Relaxed structures from a DFT study of these cases:
- interstitial P in TaSi2 (P6222)
- off-center P on Ta's site in TaSi2 (P6222)
- P on Si's site in TaSi2 (P6222)

They can include metastable forms and reference structures, such as a clean host or a free molecule. Learned potentials proposed many of the starting structures, and made any amorphous part.

A periodic cell (PSi162Ta81), relaxed in r2SCAN:
244
Lattice="14.3266 0 0 -7.1633 12.4072 0 0 0 19.6811" pbc="T T T"
P 0 0 0
Si 5.918 0.656 1.095
Si 10.693 0.655 1.099
Ta -1.175 2.088 1.116
Ta 3.619 2.096 1.097
Ta 8.352 2.062 1.098
Si 6.032 3.476 1.095
Si 10.807 3.483 1.103
Si 1.261 3.581 1.071
Si -1.251 4.819 1.115
Si 3.539 4.81 1.096
Si 8.301 4.782 1.098
Ta -3.582 6.204 1.097
Ta 1.198 6.222 1.094
Ta 5.965 6.185 1.094
Si -1.138 7.625 1.098
Si 3.624 7.597 1.096
Si 8.415 7.589 1.115
Si 5.903 8.826 1.071
Si -3.644 8.924 1.103
Si 1.132 8.931 1.095
Ta -1.189 10.345 1.098
Ta 3.544 10.311 1.097
Ta 8.338 10.32 1.116
Si -3.53 11.752 1.099
Si 1.246 11.751 1.095
Si 1.313 1.134 1.392
Si 5.85 11.273 1.392
Ta 7.163 0 3.281
Ta 11.928 0.024 3.319
Si 4.781 1.303 3.287
Si 9.546 1.316 3.282
Si 7.164 2.822 3.284
Si 11.935 2.841 3.288
Si 2.405 2.862 3.315
Ta -0.002 4.143 3.29
Ta 4.774 4.137 3.285
Ta 9.553 4.135 3.286
Si 7.165 5.442 3.284
Si -2.391 5.454 3.29
Si 2.384 5.461 3.285
Si 4.779 6.946 3.285
Si -0.002 6.965 3.284
Si 9.555 6.953 3.29
Ta -2.39 8.273 3.286
Ta 2.389 8.27 3.285
Ta 7.165 8.264 3.29
Si 4.758 9.545 3.315
Si -4.772 9.566 3.288
Si -0.001 9.585 3.284
Si -2.383 11.091 3.282
Si 2.383 11.104 3.287
Ta -4.764 12.383 3.319
Si -0.065 1.324 3.362
Si 7.229 11.084 3.362
Si 13.18 0.643 5.514
Si 3.651 0.661 5.481
Si 8.413 0.657 5.47
Ta 1.195 2.071 5.477
Ta 5.972 2.068 5.471
Ta 10.746 2.066 5.471
Si -1.253 3.483 5.479
Si 3.536 3.484 5.483
Si 8.299 3.48 5.47
Si 1.253 4.795 5.474
Si 6.029 4.791 5.471
Si 10.803 4.792 5.473
Ta -1.191 6.202 5.469
Ta 3.582 6.204 5.472
Ta 8.355 6.205 5.469
Si -3.639 7.615 5.473
Si 1.134 7.616 5.471
Si 5.91 7.613 5.474
Si -1.136 8.927 5.47
Si 3.627 8.923 5.483
Si 8.417 8.924 5.479
Ta -3.582 10.341 5.471
Ta 1.191 10.339 5.471
Ta 5.968 10.336 5.477
Si 3.512 11.746 5.481
Si -6.017 11.765 5.514
Si -1.249 11.75 5.47
Si 1.137 0.664 7.669
Si 5.912 0.655 7.656
Si 10.685 0.657 7.658
Ta -1.195 2.071 7.664
Ta 3.583 2.069 7.66
Ta 8.358 2.068 7.655
Si 1.252 3.483 7.659
Si 6.029 3.48 7.656
Si 10.802 3.48 7.656
Si -1.252 4.795 7.657
Si 3.523 4.795 7.659
Si 8.299 4.791 7.655
Ta -3.582 6.204 7.656
Ta 1.194 6.205 7.657
Ta 5.97 6.202 7.657
Si -1.136 7.616 7.655
Si 3.64 7.613 7.659
Si 8.415 7.612 7.657
Si -3.639 8.927 7.656
Si 1.134 8.927 7.656
Si 5.911 8.924 7.659
Ta -5.969 10.337 7.664
Ta -1.195 10.339 7.655
Ta 3.58 10.338 7.66
Si 6.026 11.743 7.669
Si -3.522 11.75 7.658
Si 1.251 11.752 7.656
Ta 2.39 0 9.841
Ta 7.163 0 9.841
Ta 11.936 0 9.841
Si 0 1.313 9.841
Si 4.778 1.311 9.841
Si 9.549 1.311 9.84
Si 2.389 2.828 9.84
Si 7.163 2.823 9.841
Si 11.938 2.828 9.841
Ta 0 4.138 9.841
Ta 4.776 4.136 9.841
Ta 9.55 4.136 9.84
Si -2.388 5.449 9.84
Si 2.388 5.449 9.842
Si 7.163 5.446 9.841
Si 0 6.962 9.841
Si 4.776 6.959 9.842
Si 9.551 6.959 9.84
Ta -2.387 8.272 9.84
Ta 2.387 8.272 9.841
Ta 7.163 8.269 9.841
Si -4.774 9.579 9.841
Si 0 9.584 9.841
Si 4.774 9.579 9.84
Si -2.385 11.096 9.84
Si 2.385 11.096 9.841
Si 7.163 11.094 9.841
Si 3.641 0.657 12.023
Si 8.415 0.655 12.026
Si 13.189 0.664 12.012
Ta 1.195 2.071 12.018
Ta 5.969 2.068 12.026
Ta 10.744 2.069 12.021
Si -1.252 3.483 12.022
Si 3.524 3.48 12.025
Si 8.298 3.48 12.025
Si 1.252 4.795 12.024
Si 6.027 4.791 12.026
Si 10.803 4.795 12.022
Ta -1.194 6.205 12.024
Ta 3.582 6.204 12.025
Ta 8.357 6.202 12.024
Si -3.64 7.613 12.022
Si 1.136 7.616 12.026
Si 5.911 7.612 12.024
Si -1.134 8.927 12.025
Si 3.639 8.927 12.025
Si 8.415 8.924 12.022
Ta -3.58 10.338 12.021
Ta 1.195 10.339 12.026
Ta 5.969 10.337 12.018
Si -6.026 11.743 12.012
Si -1.251 11.752 12.026
Si 3.522 11.75 12.023
Si 1.147 0.643 14.167
Si 5.914 0.657 14.211
Si 10.676 0.661 14.201
Ta -1.195 2.071 14.204
Ta 3.581 2.066 14.21
Ta 8.354 2.068 14.21
Si 1.253 3.483 14.202
Si 6.027 3.48 14.211
Si 10.79 3.484 14.198
Si -1.253 4.795 14.207
Si 3.524 4.792 14.208
Si 8.298 4.791 14.211
Ta -3.582 6.204 14.209
Ta 1.191 6.202 14.212
Ta 5.972 6.205 14.212
Si -1.134 7.616 14.211
Si 3.639 7.615 14.208
Si 8.416 7.613 14.207
Si -3.627 8.923 14.198
Si 1.136 8.927 14.211
Si 5.91 8.924 14.202
Ta -5.968 10.336 14.204
Ta -1.191 10.339 14.21
Ta 3.582 10.341 14.21
Si -3.512 11.746 14.201
Si 1.249 11.75 14.211
Si 6.017 11.765 14.167
Si 0.065 1.324 16.319
Si 7.098 11.084 16.319
Ta 2.399 0.024 16.362
Ta 7.163 0 16.401
Si 4.78 1.316 16.399
Si 9.546 1.303 16.394
Si 2.391 2.841 16.393
Si 7.163 2.822 16.397
Si 11.921 2.862 16.366
Ta 0.002 4.143 16.391
Ta 4.773 4.135 16.395
Ta 9.552 4.137 16.396
Si 7.161 5.442 16.397
Si -2.384 5.461 16.396
Si 2.391 5.454 16.391
Si 9.548 6.946 16.396
Si 0.002 6.965 16.397
Si 4.772 6.953 16.391
Ta -2.389 8.27 16.396
Ta 2.39 8.273 16.395
Ta 7.162 8.264 16.391
Si -4.758 9.545 16.366
Si 0.001 9.585 16.397
Si 4.772 9.566 16.393
Si -2.383 11.104 16.394
Si 2.383 11.091 16.399
Ta 4.764 12.383 16.362
Si 13.013 1.134 18.289
Si -5.85 11.273 18.289
Si 3.633 0.655 18.582
Si 8.409 0.656 18.586
Ta 1.175 2.088 18.565
Ta 5.975 2.062 18.583
Ta 10.708 2.096 18.584
Si 3.52 3.483 18.578
Si 8.295 3.476 18.586
Si -1.261 3.581 18.61
Si 1.251 4.819 18.566
Si 6.025 4.782 18.583
Si 10.787 4.81 18.585
Ta -1.198 6.222 18.587
Ta 3.582 6.204 18.584
Ta 8.361 6.185 18.587
Si -3.624 7.597 18.585
Si 1.138 7.625 18.583
Si 5.912 7.589 18.566
Si 8.424 8.826 18.61
Si -1.132 8.931 18.586
Si 3.644 8.924 18.578
Ta -3.544 10.311 18.584
Ta 1.189 10.345 18.583
Ta 5.988 10.32 18.565
Si -1.246 11.751 18.586
Si 3.53 11.752 18.582

A periodic cell (PSi162Ta81), relaxed in r2SCAN:
244
Lattice="14.3266 0 0 -7.1633 12.4072 0 0 0 19.6811" pbc="T T T"
P 0.698 3.627 0.775
Si 4.005 4.732 0.805
Ta 1.141 6.18 1.043
Si 1.162 0.642 1.095
Si 5.94 0.643 1.077
Si 10.686 0.653 1.088
Ta 3.646 2.054 1.075
Ta 8.374 2.064 1.09
Ta 13.117 2.084 1.073
Si 6.108 3.444 1.114
Si 10.774 3.478 1.086
Si 8.319 4.797 1.088
Si -1.363 4.854 1.097
Ta 6.011 6.222 1.085
Ta 10.713 6.215 1.09
Si -1.164 7.632 1.071
Si 3.634 7.608 1.079
Si 8.412 7.624 1.09
Si -3.646 8.935 1.087
Si 1.128 8.925 1.082
Si 5.912 8.934 1.089
Ta -1.189 10.337 1.09
Ta 3.591 10.342 1.083
Ta 8.35 10.343 1.088
Si -3.515 11.747 1.085
Si 1.263 11.746 1.087
Si 6.028 11.759 1.091
Si 2.346 4.054 2.128
Si 4.86 1.248 3.27
Si 0.007 1.313 3.29
Si 9.56 1.306 3.282
Si 7.183 2.813 3.299
Si 11.939 2.821 3.283
Ta -0.016 4.147 3.29
Ta 4.789 4.124 3.31
Ta 9.551 4.134 3.281
Si 7.166 5.443 3.288
Si -2.414 5.463 3.295
Si -0.059 6.999 3.259
Si 4.775 6.956 3.281
Si 9.54 6.963 3.285
Ta -2.398 8.278 3.279
Ta 2.381 8.305 3.279
Ta 7.16 8.281 3.282
Si -4.779 9.577 3.282
Si -0.006 9.596 3.282
Si 4.775 9.588 3.278
Si -2.374 11.066 3.283
Si 2.396 11.092 3.279
Si 7.16 11.087 3.282
Ta -4.762 12.34 3.295
Ta 0.019 12.388 3.281
Ta 4.779 12.4 3.281
Si 2.141 5.792 3.527
Si 2.696 2.415 3.572
Si 3.668 0.613 5.507
Si 13.184 0.65 5.469
Si 8.421 0.653 5.47
Ta 1.168 2.057 5.519
Ta 5.978 2.063 5.479
Ta 10.747 2.068 5.469
Si -1.265 3.482 5.469
Si 3.562 3.519 5.539
Si 8.308 3.477 5.474
Si 1.21 4.746 5.522
Si 6.047 4.784 5.476
Si 10.797 4.788 5.473
Ta -1.199 6.203 5.471
Ta 3.613 6.198 5.507
Ta 8.358 6.2 5.472
Si -3.643 7.614 5.47
Si 1.112 7.644 5.491
Si 5.919 7.617 5.467
Si -1.145 8.926 5.471
Si 3.647 8.923 5.471
Si 8.414 8.923 5.471
Ta -3.576 10.332 5.475
Ta 1.192 10.339 5.471
Ta 5.967 10.337 5.466
Si -6.037 11.746 5.479
Si -1.235 11.743 5.473
Si 3.525 11.751 5.468
Si 1.134 0.638 7.671
Si 5.913 0.649 7.661
Si 10.687 0.655 7.655
Ta -1.191 2.067 7.654
Ta 3.583 2.06 7.664
Ta 8.356 2.065 7.655
Si 1.258 3.469 7.692
Si 6.031 3.478 7.665
Si 10.803 3.478 7.657
Si -1.255 4.791 7.66
Si 3.519 4.802 7.695
Si 8.299 4.789 7.658
Ta -3.58 6.202 7.654
Ta 1.194 6.204 7.656
Ta 5.966 6.202 7.655
Si -1.138 7.615 7.657
Si 3.64 7.627 7.665
Si 8.415 7.613 7.655
Si -3.641 8.922 7.657
Si 1.139 8.934 7.663
Si 5.914 8.927 7.655
Ta -1.194 10.335 7.658
Ta 3.583 10.34 7.655
Ta 8.355 10.332 7.658
Si -3.527 11.734 7.671
Si 6.024 11.748 7.656
Si 1.254 11.751 7.656
Ta 11.939 0 9.841
Si -0.002 1.311 9.844
Si 4.779 1.308 9.845
Si 9.552 1.311 9.839
Si 7.166 2.821 9.842
Si 11.938 2.823 9.84
Ta -0.003 4.135 9.846
Ta 4.778 4.134 9.848
Ta 9.551 4.135 9.84
Si -2.39 5.447 9.84
Si 7.163 5.447 9.84
Si -0.003 6.959 9.84
Si 4.777 6.96 9.843
Si 9.551 6.959 9.839
Ta -2.388 8.27 9.841
Ta 2.387 8.272 9.843
Ta 7.163 8.271 9.841
Si -4.776 9.58 9.843
Si -0.001 9.582 9.843
Si 4.776 9.584 9.84
Si -2.384 11.092 9.846
Si 2.389 11.096 9.84
Si 7.162 11.095 9.842
Ta -4.775 12.404 9.847
Ta 0.002 12.405 9.843
Si 2.392 2.818 9.851
Si 2.381 5.452 9.85
Si 3.641 0.655 12.028
Si 8.416 0.656 12.025
Si 13.188 0.656 12.027
Ta 1.191 2.067 12.026
Ta 5.97 2.067 12.026
Ta 10.744 2.068 12.024
Si -1.256 3.481 12.025
Si 3.523 3.478 12.024
Si 8.299 3.48 12.024
Si 1.25 4.792 12.023
Si 6.03 4.791 12.025
Si 10.801 4.794 12.022
Ta -1.197 6.205 12.023
Ta 3.582 6.206 12.025
Ta 8.356 6.206 12.024
Si -3.642 7.618 12.024
Si 1.132 7.619 12.023
Si 5.911 7.619 12.025
Si -1.138 8.929 12.025
Si 3.64 8.93 12.025
Si 8.413 8.929 12.026
Ta -3.583 10.34 12.027
Ta 1.194 10.341 12.025
Ta 5.968 10.341 12.027
Si -6.03 11.752 12.028
Si -1.252 11.752 12.027
Si 3.523 11.752 12.025
Si 1.134 0.657 14.211
Si 5.912 0.655 14.21
Si 10.685 0.656 14.21
Ta -1.195 2.07 14.209
Ta 3.581 2.068 14.207
Ta 8.356 2.069 14.208
Si 1.244 3.485 14.199
Si 6.027 3.479 14.209
Si 10.797 3.485 14.202
Si -1.259 4.795 14.204
Si 3.531 4.787 14.195
Si 8.298 4.792 14.205
Ta 1.189 6.208 14.198
Ta 5.968 6.205 14.205
Ta 10.739 6.207 14.206
Si -1.142 7.619 14.206
Si 3.638 7.62 14.205
Si 8.413 7.619 14.209
Si -3.642 8.929 14.211
Si 1.134 8.929 14.209
Si 5.91 8.931 14.21
Ta -5.971 10.343 14.212
Ta -1.196 10.34 14.209
Ta 3.58 10.341 14.21
Si -3.526 11.753 14.212
Si 1.251 11.752 14.211
Si 6.026 11.755 14.212
Si 2.404 5.459 16.34
Ta 2.387 0.006 16.399
Ta 7.162 0.003 16.397
Ta 11.938 0.004 16.397
Si -0.006 1.318 16.399
Si 4.776 1.309 16.392
Si 9.546 1.312 16.394
Si 2.366 2.816 16.363
Si 7.164 2.826 16.392
Si 11.917 2.813 16.375
Ta -0.01 4.138 16.387
Ta 4.774 4.138 16.392
Ta 9.546 4.138 16.389
Si -2.398 5.451 16.387
Si 7.169 5.459 16.383
Si -0.004 6.964 16.381
Si 4.787 6.974 16.382
Si 9.548 6.965 16.393
Ta -2.389 8.27 16.396
Ta 2.388 8.274 16.393
Ta 7.164 8.28 16.394
Si -4.776 9.587 16.396
Si -0.002 9.587 16.392
Si 4.776 9.591 16.396
Si -2.388 11.097 16.394
Si 2.387 11.098 16.395
Si 7.163 11.099 16.397
Si 3.506 3.42 18.517
Si -1.339 3.504 18.524
Si 6.071 4.79 18.55
Si 1.272 4.872 18.47
Ta 3.565 6.228 18.534
Si 3.654 0.641 18.582
Si 8.417 0.653 18.582
Si 13.195 0.655 18.584
Ta 1.197 2.074 18.593
Ta 5.978 2.062 18.576
Ta 10.736 2.073 18.579
Si 8.306 3.474 18.579
Si 10.773 4.813 18.578
Ta -1.213 6.222 18.566
Ta 8.356 6.206 18.577
Si -3.649 7.626 18.58
Si 1.116 7.637 18.573
Si 5.906 7.627 18.576
Si -1.145 8.94 18.575
Si 3.636 8.936 18.582
Si 8.412 8.934 18.582
Ta -3.581 10.342 18.579
Ta 1.194 10.338 18.58
Ta 5.968 10.347 18.588
Si -1.248 11.746 18.579
Si -6.024 11.753 18.584
Si 3.524 11.754 18.581

A periodic cell (PSi162Ta80), relaxed in r2SCAN:
243
Lattice="14.3266 0 0 -7.1633 12.4072 0 0 0 19.6811" pbc="T T T"
Si 1.19 0.602 1.085
Si 5.928 0.658 1.093
Si 10.723 0.677 1.093
Ta 3.616 2.081 1.093
Ta 8.354 2.068 1.098
P -0.494 2.472 1.093
Si 6.047 3.483 1.097
Si 10.827 3.452 1.072
Si 1.503 3.625 1.093
Si 8.327 4.786 1.088
Si -1.272 4.866 1.102
Si 3.634 4.855 1.093
Ta 1.222 6.227 1.093
Ta 5.998 6.22 1.093
Ta 10.748 6.194 1.095
Si -1.127 7.617 1.09
Si 3.652 7.631 1.09
Si 8.422 7.62 1.093
Si -3.641 8.926 1.093
Si 1.147 8.941 1.094
Si 5.921 8.954 1.099
Ta -1.191 10.341 1.093
Ta 3.58 10.337 1.089
Ta 8.351 10.346 1.092
Si -3.518 11.759 1.096
Si 1.276 11.765 1.093
Si 6.016 11.786 1.114
Si 11.977 2.692 3.235
Ta 0.019 4.091 3.23
Ta 2.386 0.002 3.29
Si -0.075 1.307 3.268
Si 4.787 1.306 3.285
Si 9.559 1.301 3.279
Si 2.426 2.801 3.301
Si 7.171 2.816 3.286
Ta 4.793 4.135 3.288
Ta 9.565 4.115 3.275
Si -2.382 5.424 3.287
Si 2.408 5.444 3.279
Si 7.178 5.438 3.281
Si 0 6.959 3.275
Si 4.787 6.96 3.283
Si 9.558 6.95 3.286
Ta -2.385 8.267 3.277
Ta 2.392 8.267 3.279
Ta 7.17 8.263 3.284
Si -4.773 9.583 3.284
Si 0.001 9.582 3.28
Si 4.779 9.584 3.283
Si -2.388 11.096 3.282
Si 2.387 11.092 3.276
Si 7.163 11.068 3.291
Ta 0.001 12.399 3.281
Ta 4.771 12.389 3.317
Si -1.256 3.471 5.446
Si 13.185 0.645 5.493
Si 3.641 0.653 5.472
Si 8.414 0.653 5.467
Ta 1.195 2.058 5.459
Ta 5.973 2.065 5.472
Ta 10.741 2.065 5.474
Si 3.531 3.481 5.472
Si 8.309 3.475 5.468
Si 1.245 4.781 5.453
Si 6.037 4.79 5.471
Si 10.811 4.776 5.466
Ta -1.192 6.198 5.462
Ta 3.58 6.201 5.467
Ta 8.366 6.197 5.469
Si -3.631 7.61 5.466
Si 1.139 7.61 5.465
Si 5.915 7.611 5.47
Si -1.135 8.922 5.466
Si 3.64 8.922 5.469
Si 8.42 8.92 5.471
Ta -3.582 10.34 5.467
Ta 1.194 10.334 5.467
Ta 5.972 10.329 5.48
Si -1.249 11.747 5.47
Si 3.519 11.745 5.477
Si -6.033 11.751 5.471
Si 1.252 3.474 7.648
Si -1.248 4.784 7.646
Ta 1.194 6.196 7.65
Si 1.138 0.654 7.654
Si 5.911 0.652 7.656
Si 10.686 0.653 7.657
Ta -1.191 2.068 7.66
Ta 3.582 2.066 7.654
Ta 8.357 2.065 7.657
Si 6.029 3.478 7.656
Si 10.807 3.477 7.657
Si 3.522 4.789 7.656
Si 8.301 4.788 7.655
Ta -3.58 6.2 7.65
Ta 5.97 6.2 7.657
Si -1.135 7.61 7.652
Si 3.639 7.611 7.655
Si 8.416 7.609 7.656
Si -3.637 8.924 7.654
Si 1.136 8.922 7.654
Si 5.912 8.919 7.659
Ta -1.193 10.335 7.654
Ta 3.582 10.335 7.657
Ta 8.358 10.333 7.656
Si -3.524 11.749 7.656
Si 1.252 11.749 7.654
Si 6.029 11.749 7.659
Si 0.003 1.31 9.842
Si 4.775 1.31 9.842
Si 9.551 1.31 9.841
Si 2.386 2.822 9.84
Si 7.163 2.823 9.841
Si 11.939 2.823 9.842
Ta 0.001 4.133 9.838
Ta 4.775 4.134 9.841
Ta 9.551 4.134 9.84
Si -2.384 5.447 9.836
Si 2.386 5.446 9.84
Si 7.164 5.445 9.841
Si 0.001 6.957 9.837
Si 4.775 6.958 9.841
Si 9.554 6.957 9.84
Ta -2.386 8.27 9.84
Ta 2.388 8.269 9.841
Ta 7.165 8.269 9.842
Si -4.774 9.581 9.841
Si 0.001 9.581 9.84
Si 4.776 9.581 9.842
Si -2.387 11.094 9.841
Si 2.387 11.094 9.84
Si 7.166 11.093 9.844
Ta -4.775 12.405 9.843
Ta 0 12.406 9.841
Ta 4.776 12.406 9.842
Si 3.638 0.658 12.031
Si 8.413 0.656 12.027
Si 13.19 0.656 12.026
Ta 1.192 2.07 12.03
Ta 5.968 2.069 12.027
Ta 10.744 2.069 12.026
Si -1.252 3.483 12.026
Si 3.521 3.48 12.028
Si 8.298 3.482 12.026
Si 1.25 4.791 12.028
Si 6.026 4.792 12.027
Si 10.802 4.795 12.024
Ta -1.195 6.205 12.025
Ta 3.58 6.204 12.027
Ta 8.356 6.206 12.026
Si -3.64 7.618 12.026
Si 1.134 7.616 12.026
Si 5.91 7.617 12.027
Si -1.137 8.929 12.027
Si 3.638 8.928 12.027
Si 8.414 8.931 12.028
Ta -3.582 10.341 12.028
Ta 1.193 10.34 12.027
Ta 5.968 10.34 12.028
Si -6.026 11.755 12.032
Si -1.254 11.753 12.028
Si 3.522 11.752 12.027
Si 1.131 0.663 14.222
Si 5.907 0.658 14.214
Si 10.684 0.656 14.211
Ta -1.192 2.07 14.207
Ta 3.575 2.071 14.218
Ta 8.353 2.071 14.211
Si 1.247 3.483 14.22
Si 6.023 3.482 14.213
Si 10.802 3.483 14.208
Si -1.253 4.794 14.214
Si 3.521 4.791 14.212
Si 8.292 4.796 14.209
Ta 1.193 6.205 14.214
Ta 5.967 6.206 14.211
Ta 10.74 6.207 14.212
Si -1.138 7.617 14.212
Si 3.639 7.618 14.212
Si 8.41 7.62 14.212
Si -3.641 8.931 14.214
Si 1.133 8.929 14.212
Si 5.909 8.931 14.213
Ta -5.971 10.343 14.217
Ta -1.198 10.342 14.214
Ta 3.579 10.341 14.211
Si -3.528 11.755 14.216
Si 1.25 11.752 14.214
Si 6.027 11.757 14.211
Ta 2.383 0.004 16.406
Ta 7.159 0.003 16.401
Si -0.01 1.312 16.421
Si 4.772 1.317 16.403
Si 9.543 1.311 16.39
Si 2.375 2.823 16.415
Si 7.159 2.827 16.399
Si 11.927 2.824 16.375
Ta -0.009 4.141 16.409
Ta 4.772 4.136 16.401
Ta 9.543 4.143 16.388
Si -2.391 5.443 16.397
Si 2.393 5.454 16.396
Si 7.161 5.453 16.398
Si -0.002 6.962 16.396
Si 4.779 6.969 16.397
Si 9.547 6.968 16.397
Ta -2.388 8.271 16.401
Ta 2.388 8.276 16.396
Ta 7.162 8.283 16.399
Si -4.776 9.593 16.402
Si -0.002 9.587 16.398
Si 4.776 9.594 16.4
Si -2.392 11.099 16.402
Si 2.385 11.096 16.401
Si 7.154 11.11 16.402
Ta 4.771 12.406 16.394
Si 3.639 0.656 18.593
Si 8.412 0.657 18.592
Si 13.095 0.755 18.633
Ta 1.164 2.106 18.638
Ta 5.968 2.073 18.589
Ta 10.727 2.073 18.551
Si -1.293 3.417 18.6
Si 3.531 3.499 18.589
Si 8.301 3.483 18.585
Si 1.251 4.836 18.567
Si 6.033 4.801 18.584
Si 10.779 4.805 18.576
Ta -1.193 6.201 18.578
Ta 3.589 6.219 18.58
Ta 8.353 6.214 18.584
Si -3.639 7.618 18.584
Si 1.137 7.628 18.583
Si 5.911 7.633 18.587
Si -1.136 8.927 18.586
Si 3.636 8.939 18.582
Si 8.411 8.938 18.582
Ta -3.584 10.344 18.591
Ta 1.187 10.344 18.587
Ta 5.959 10.362 18.593
Si -6.045 11.768 18.581
Si -1.253 11.753 18.588
Si 3.518 11.763 18.589
